Relaxed point defects in VLi3O4 (P-43m)

Each is one defect in a periodic cell, named by the atoms that it adds and removes. Nearby atoms may have rearranged, and its site needn't be the most stable one. Unless it was free, the lattice is the bulk crystal's, which may come from another functional.

One O vacancy (Li36O47V12), relaxed in r2SCAN+rVV10:
95
Lattice="4.3548 8.7097 4.3548 4.3548 4.3548 -8.7097 -13.0645 0 13.0645" pbc="T T T"
Li 2.204 4.377 -6.511
O 3.393 5.37 -5.313
O 5.356 7.728 -5.337
V 0.026 4.381 -4.33
Li 2.197 6.553 -4.32
V 4.377 8.729 -4.335
Li 6.556 10.911 -4.329
O 1.018 5.374 -3.337
O 3.388 7.741 -3.342
O 5.369 9.714 -3.348
O 7.715 12.071 -3.283
Li 0.021 2.201 -2.152
Li -2.155 4.376 -2.155
Li 2.198 4.392 -2.158
Li 0.035 6.554 -2.158
Li 4.386 10.916 -2.156
Li 2.209 8.739 -2.149
O 1.014 3.4 -0.962
O -0.969 5.383 -0.969
O 3.388 5.368 -0.966
O 1.011 7.747 -0.969
O 3.393 9.73 -0.973
O 5.37 12.101 -0.962
Li -2.152 2.201 0.021
V -4.33 4.381 0.026
V 0.023 4.398 0.023
Li -2.158 6.554 0.035
Li 2.206 6.566 0.024
V 0.017 8.736 0.017
V 4.383 8.74 0.019
Li 2.207 10.913 0.022
O -0.962 3.4 1.014
O -3.337 5.374 1.018
O 1.014 5.383 1.014
O -0.969 7.747 1.011
O 3.389 7.75 1.003
O 1.002 9.73 1.002
O 5.373 9.729 1.01
O 3.389 12.104 1.013
Li -4.334 2.203 2.202
Li -0.088 2.248 2.246
Li -6.511 4.377 2.204
Li -2.158 4.392 2.198
Li -4.32 6.553 2.197
Li 0.024 6.566 2.206
Li -2.149 8.739 2.209
Li 2.198 8.746 2.198
Li 0.022 10.913 2.207
O -3.329 3.388 3.387
O -5.313 5.37 3.393
O -0.966 5.368 3.388
O -3.342 7.741 3.388
O 1.003 7.75 3.389
O -0.973 9.73 3.393
O 3.36 9.786 3.36
O 1.013 12.104 3.389
V 4.226 8.584 4.226
Li -6.513 2.202 4.374
V -4.315 4.379 4.378
Li -2.146 6.562 4.383
V -4.335 8.729 4.377
V 0.019 8.74 4.383
Li -2.156 10.916 4.386
O -5.314 3.393 5.368
O -3.33 5.37 5.369
O -5.337 7.728 5.356
O -0.969 7.745 5.374
O -3.348 9.714 5.369
O 1.01 9.729 5.373
O -0.962 12.101 5.37
Li -8.69 2.202 6.551
Li -6.465 4.268 6.599
Li -4.331 6.555 6.553
Li -6.512 8.732 6.553
Li -2.153 8.733 6.563
Li -4.329 10.911 6.556
O -5.34 5.358 7.725
O -3.342 7.734 7.739
O -5.325 9.709 7.74
O -0.962 9.725 7.744
O -3.283 12.071 7.715
O -7.696 3.393 7.751
Li -10.862 2.203 8.73
V -8.687 4.379 8.749
Li -6.511 6.555 8.733
V -4.332 8.725 8.732
O -9.678 3.388 9.736
O -7.695 5.37 9.734
O -5.325 7.734 9.723
O -3.343 9.715 9.722
Li -8.682 6.562 10.918
Li -6.502 8.733 10.911
O -7.691 7.745 12.096
O -5.32 9.725 12.102
Li -10.819 2.248 12.977
